Relaxed surfaces of Pt8Ru (I4/mmm)

Miller indices refer to the conventional cell with roughly a = 8.3 Å, c = 3.9 Å. A slab's termination, or an adsorbate's site, needn't be the most stable one. Unless it was free, the lattice is the bulk crystal's, which may come from another functional.

A (301) slab with CO added as an adsorbate (COPt32Ru4, net moment 8.5 μB), relaxed in RPBE with the first 18 atoms held:
38
Lattice="8.4416 0 0 4.2092 7.3173 0 0 0 21.3601" pbc="T T F"
Pt 1.4 0.81 5.998
Pt 4.19 0.83 5.982
Pt 7.005 0.82 5.992
Pt 2.808 3.218 5.982
Ru 5.619 3.25 6.04
Pt 8.387 3.234 5.966
Pt 4.203 5.663 5.992
Pt 6.985 5.657 5.966
Pt 9.829 5.685 6.004
Ru 2.805 1.622 8.272
Pt 5.585 1.627 8.253
Pt 8.454 1.606 8.32
Pt 4.195 4.03 8.253
Pt 9.844 4.041 8.301
Pt 7.014 4.057 8.262
Pt 5.607 6.528 8.32
Pt 8.411 6.518 8.301
Pt 11.248 6.506 8.34
Pt 2.797 0.017 10.532
Pt 1.409 2.415 10.532
Pt 4.204 2.431 10.521
Pt 7.048 2.422 10.558
Pt 5.614 4.901 10.558
Pt 8.458 4.892 10.593
Pt 11.249 4.914 10.601
Pt 9.868 7.3 10.601
Ru 12.648 7.316 10.578
Pt 1.403 0.812 12.839
Pt 4.249 0.801 12.849
Pt 2.813 3.284 12.849
Pt 5.628 3.255 12.842
Pt 7.058 0.789 12.859
Pt 8.472 3.289 12.87
Pt 4.204 5.725 12.859
Pt 7.076 5.704 12.87
Ru 9.846 5.695 13.055
C 9.835 5.691 14.893
O 9.829 5.69 16.057
